Relaxed structures: P-3m1 AgScSe2(10-14) on Amm2 SrNb6O16(010)

1 cell of AgScSe2(10-14) on 1 of SrNb6O16(010), with [1-210] along [100]; the film is strained by −0.7% and −1.2% in the plane and +1.1% along its normal. The learned potential PET-MAD placed the film on the substrate, for up to three pairs of terminations. DFT then relaxed up to 6 Å on each side of the interface, with the rest of the substrate held and the rest of the film rigid, and the same atoms of each slab alone.

The interface (15 Ag, 24 Nb, 64 O, 15 Sc, 30 Se and 4 Sr atoms), relaxed in r2SCAN+rVV10:
152
Lattice="3.8582 0 0 0 14.8051 0 0 0 57.6" pbc="T T F"
O 1.882 4.424 6.801
O 3.836 2.37 7.513
Nb 1.953 2.936 7.875
O 3.797 5.824 8.005
O 1.902 7.828 7.974
Nb 1.774 5.99 8.175
O 1.893 13.293 8.309
Sr 3.81 14.705 8.681
O 1.887 1.362 9.197
O 1.929 4.085 9.308
O 1.918 10.433 9.302
Nb 2.066 8.612 9.806
Nb 1.869 12.247 9.82
O 0.017 8.449 9.925
O 3.827 12.462 9.972
O 1.898 6.43 10.093
O 3.808 1.2 10.982
O 1.911 14.034 11.081
Nb 1.783 1.202 11.192
Nb 2.027 4.875 11.365
O 0.012 5.118 11.419
O 1.937 3.054 11.751
O 1.924 8.689 11.775
O 1.924 11.685 11.882
O 1.929 0.619 13.12
O 1.929 5.731 13.12
Sr 0 7.399 13.12
O 0 9.996 13.12
Nb 1.929 10.228 13.12
O 0 13.265 13.12
Nb 1.929 13.394 13.12
O 1.929 8.649 14.434
O 1.929 11.663 14.408
O 1.929 3.175 14.635
O 0 5.337 14.889
O 0 1.27 15.048
Nb 1.929 1.252 15.041
Nb 1.929 4.996 14.997
O 1.929 13.993 15.107
O 1.929 6.59 16.291
O 0 8.672 16.351
Nb 1.929 8.655 16.357
Nb 1.929 12.399 16.401
O 0 12.739 16.509
O 1.929 10.578 16.764
O 1.929 1.247 16.965
O 1.929 4.261 16.99
O 0 2.594 18.278
Nb 1.929 2.825 18.278
O 0 5.863 18.278
Nb 1.929 5.992 18.278
O 1.929 8.021 18.278
O 1.929 13.133 18.278
Sr 0 14.802 18.278
O 1.929 1.247 19.592
O 1.929 4.261 19.566
O 1.929 10.578 19.793
O 0 12.739 20.047
O 0 8.672 20.206
Nb 1.929 8.655 20.199
Nb 1.929 12.399 20.155
O 1.929 6.59 20.266
O 1.929 13.993 21.449
O 0 1.27 21.509
Nb 1.929 1.252 21.516
Nb 1.929 4.996 21.56
O 0 5.337 21.668
O 1.929 3.185 21.93
O 1.925 8.663 22.151
O 1.928 11.66 22.177
O 1.926 0.614 23.423
O 1.921 5.787 23.388
Sr 3.855 7.385 23.429
Nb 2.02 10.207 23.432
Nb 1.811 13.471 23.437
O 0.015 9.996 23.477
O 3.851 13.229 23.48
O 1.874 11.657 24.773
O 1.942 8.733 24.869
O 3.835 5.356 25.004
O 1.943 3.212 25.167
Nb 1.805 5.021 25.246
O 0.065 1.245 25.292
O 1.969 13.978 25.461
Nb 2.106 1.249 25.566
O 1.97 6.542 26.458
Nb 1.871 12.317 26.587
Nb 1.892 8.377 26.767
O 0.045 8.552 27.014
O 1.981 10.52 27.092
O 0.048 12.588 27.06
O 2.03 1.357 27.36
Se 0.166 4.214 28.072
Sc 2.072 2.489 28.991
Ag 2.075 10.349 29.3
Se 2.049 7.534 29.5
Se 0.136 0.885 30.039
Sc 0.133 5.705 30.256
Ag 0.12 13.163 30.454
Se 0.129 10.575 31.087
Se 2.066 4.169 31.308
Ag 2.057 1.416 31.961
Sc 2.051 8.752 31.99
Se 2.051 13.432 32.635
Se 0.122 7.123 32.768
Ag 0.122 4.338 33.394
Sc 0.121 11.832 33.532
Se 0.121 1.624 34.066
Se 2.05 10.115 34.353
Ag 2.049 7.365 34.958
Sc 2.05 14.766 34.959
Se 2.05 4.609 35.562
Se 0.121 13.1 35.848
Sc 0.121 2.946 36.454
Ag 0.12 10.35 36.454
Se 0.121 7.595 37.057
Se 2.05 1.281 37.343
Sc 2.05 5.931 37.949
Ag 2.049 13.336 37.949
Se 2.05 10.58 38.552
Se 0.121 4.266 38.839
Ag 0.12 1.516 39.444
Sc 0.121 8.916 39.445
Se 0.121 13.565 40.048
Se 2.05 7.251 40.334
Ag 2.049 4.501 40.94
Sc 2.05 11.902 40.94
Se 2.05 1.746 41.543
Se 0.121 10.236 41.83
Sc 0.121 0.082 42.436
Ag 0.12 7.486 42.435
Se 0.121 4.731 43.039
Se 2.05 13.222 43.325
Sc 2.05 3.067 43.931
Ag 2.049 10.472 43.931
Se 2.05 7.716 44.534
Se 0.121 1.402 44.82
Sc 0.121 6.037 45.362
Ag 0.118 13.477 45.404
Se 0.121 10.691 46.071
Se 2.051 4.401 46.227
Sc 2.049 9.118 46.933
Ag 2.035 1.705 47.008
Se 2.05 13.676 47.449
Se 0.124 7.21 47.877
Ag 0.117 4.516 48.258
Sc 0.122 12.083 48.565
Se 0.119 2.086 49.127
Se 2.052 10.388 49.345
Ag 2.054 7.802 49.6
Sc 2.049 0.244 49.689
Se 0.12 13.575 50.715

The strained slab of P-3m1 AgScSe2(10-14) alone (15 Ag, 15 Sc and 30 Se atoms), relaxed in r2SCAN+rVV10:
60
Lattice="3.8582 0 0 0 14.8051 0 0 0 35.84" pbc="T T F"
Se 0.109 4.223 6.662
Sc 2.039 2.755 7.684
Ag 2.04 9.998 7.771
Se 2.038 7.412 8.029
Se 0.109 0.909 8.216
Sc 0.109 5.737 8.821
Ag 0.107 13.288 9.072
Se 0.11 10.585 9.505
Se 2.038 4.124 9.923
Ag 2.034 1.297 10.339
Sc 2.038 8.693 10.441
Se 2.038 13.417 11.119
Se 0.109 7.106 11.309
Ag 0.108 4.328 11.953
Sc 0.109 11.777 11.995
Se 0.108 1.599 12.542
Se 2.038 10.089 12.829
Ag 2.037 7.339 13.435
Sc 2.038 14.74 13.435
Se 2.038 4.584 14.038
Se 0.109 13.075 14.324
Sc 0.108 2.92 14.93
Ag 0.107 10.325 14.93
Se 0.108 7.569 15.533
Se 2.038 1.255 15.82
Sc 2.038 5.905 16.426
Ag 2.037 13.31 16.425
Se 2.038 10.554 17.029
Se 0.109 4.24 17.315
Ag 0.107 1.49 17.921
Sc 0.108 8.891 17.921
Se 0.108 13.54 18.524
Se 2.038 7.226 18.81
Ag 2.037 4.475 19.416
Sc 2.038 11.876 19.416
Se 2.038 1.72 20.019
Se 0.109 10.211 20.306
Sc 0.108 0.056 20.912
Ag 0.107 7.461 20.912
Se 0.108 4.705 21.515
Se 2.038 13.196 21.801
Sc 2.038 3.041 22.407
Ag 2.037 10.446 22.407
Se 2.038 7.69 23.01
Se 0.109 1.376 23.297
Sc 0.108 6.011 23.838
Ag 0.106 13.451 23.881
Se 0.109 10.665 24.547
Se 2.039 4.376 24.703
Sc 2.037 9.092 25.409
Ag 2.023 1.679 25.484
Se 2.038 13.65 25.926
Se 0.111 7.184 26.354
Ag 0.104 4.49 26.734
Sc 0.109 12.057 27.041
Se 0.107 2.061 27.603
Se 2.04 10.363 27.822
Ag 2.042 7.776 28.076
Sc 2.037 0.218 28.165
Se 0.108 13.549 29.192

The interface (15 Ag, 24 Nb, 64 O, 15 Sc, 30 Se and 4 Sr atoms), relaxed in r2SCAN+rVV10:
152
Lattice="3.8582 0 0 0 14.8051 0 0 0 57.6" pbc="T T F"
O 1.938 1.073 7.012
O 0.021 8.468 7.539
O 1.962 10.428 7.504
O 0.031 12.49 7.582
O 1.95 6.51 7.821
Nb 1.921 8.445 7.956
Nb 1.836 12.226 8.05
Nb 1.938 1.299 8.697
O 1.939 3.468 8.886
O 0.01 1.399 9.103
O 1.956 13.978 9.1
Nb 1.943 5.21 9.259
O 0.012 5.585 9.473
O 1.925 8.556 9.777
O 1.854 11.618 9.848
O 3.855 9.961 11.089
O 3.853 13.252 11.145
Nb 1.828 13.599 11.112
O 1.892 0.66 11.166
O 1.935 5.748 11.224
Sr 0.005 7.36 11.311
Nb 1.989 10.249 11.258
O 1.917 8.662 12.466
O 1.933 11.624 12.465
O 1.929 3.175 12.699
O 0 5.337 12.954
O 0 1.27 13.112
Nb 1.929 1.252 13.106
Nb 1.929 4.996 13.061
O 1.929 13.993 13.172
O 1.929 6.59 14.356
O 0 8.672 14.415
Nb 1.929 8.655 14.422
Nb 1.929 12.399 14.466
O 0 12.739 14.574
O 1.929 10.578 14.828
O 1.929 1.247 15.029
O 1.929 4.261 15.055
O 0 2.594 16.343
Nb 1.929 2.825 16.343
O 0 5.863 16.343
Nb 1.929 5.992 16.343
O 1.929 8.021 16.343
O 1.929 13.133 16.343
Sr 0 14.802 16.343
O 1.929 4.261 17.631
O 1.929 1.247 17.657
O 1.929 10.578 17.858
O 0 12.739 18.112
Nb 1.929 12.399 18.22
O 1.929 6.59 18.33
O 0 8.672 18.271
Nb 1.929 8.655 18.264
O 1.929 13.993 19.514
O 0 1.27 19.574
Nb 1.929 1.252 19.58
Nb 1.929 4.996 19.625
O 0 5.337 19.732
O 1.929 3.175 19.986
O 1.929 8.649 20.188
O 1.929 11.663 20.213
O 1.929 0.619 21.501
O 1.929 5.731 21.501
Sr 0 7.399 21.501
O 0 9.996 21.501
Nb 1.929 10.228 21.501
O 0 13.265 21.501
Nb 1.929 13.394 21.501
O 1.927 8.64 22.776
O 1.928 11.683 22.751
O 1.944 3.029 22.898
Nb 1.99 4.848 23.246
O 0.011 5.103 23.215
Nb 1.797 1.167 23.493
O 1.925 14.001 23.529
O 3.827 1.18 23.658
O 1.933 6.443 24.51
O 0.042 8.466 24.616
Nb 2.095 8.618 24.726
Nb 1.869 12.311 24.798
O 3.842 12.629 24.75
O 1.928 10.479 25.102
O 1.915 4.098 25.301
O 1.909 1.287 25.487
Sr 3.832 14.709 26.334
Nb 1.86 6.05 26.434
O 1.905 7.89 26.543
O 3.826 5.83 26.584
O 1.916 13.087 26.551
Nb 1.929 2.954 26.734
O 3.841 2.457 27.066
O 1.901 4.449 27.82
Se 3.841 10.54 27.964
Sc 1.911 12.224 28.545
Ag 3.822 5.814 29.031
Se 3.838 14.067 29.339
Se 1.901 7.536 29.545
Sc 3.835 9.299 30.291
Ag 3.834 1.629 30.368
Se 3.841 4.208 30.997
Se 1.909 10.93 31.178
Ag 1.819 13.569 31.587
Sc 1.909 6.021 31.822
Se 1.912 1.327 32.466
Se 3.837 7.706 32.688
Ag 3.832 10.447 33.292
Sc 3.841 2.991 33.389
Se 3.839 13.158 33.926
Se 1.91 4.667 34.212
Sc 1.91 0.017 34.818
Ag 1.909 7.417 34.818
Se 1.91 10.173 35.421
Se 3.839 1.682 35.708
Ag 3.838 4.432 36.313
Sc 3.839 11.836 36.314
Se 3.839 7.188 36.917
Se 1.91 13.502 37.203
Ag 1.909 1.447 37.809
Sc 1.91 8.851 37.809
Se 1.91 4.202 38.412
Se 3.839 10.516 38.699
Sc 3.839 5.866 39.304
Ag 3.838 13.267 39.304
Se 3.839 1.217 39.907
Se 1.91 7.531 40.194
Sc 1.91 2.881 40.8
Ag 1.909 10.281 40.8
Se 1.91 13.037 41.403
Se 3.839 4.546 41.689
Ag 3.838 7.296 42.295
Sc 3.839 14.7 42.295
Se 3.839 10.051 42.898
Se 1.91 1.56 43.185
Ag 1.909 4.311 43.79
Sc 1.91 11.715 43.791
Se 1.91 7.066 44.394
Se 3.839 13.38 44.68
Sc 3.838 8.746 45.221
Ag 3.836 1.305 45.264
Se 3.839 4.091 45.931
Se 1.911 10.381 46.087
Sc 1.909 5.664 46.793
Ag 1.895 13.077 46.867
Se 1.91 1.106 47.309
Se 3.842 7.572 47.737
Ag 3.835 10.267 48.118
Sc 3.84 2.699 48.424
Se 3.837 12.696 48.986
Se 1.912 4.394 49.205
Ag 1.914 6.98 49.46
Sc 1.909 14.539 49.548
Se 3.838 1.207 50.575
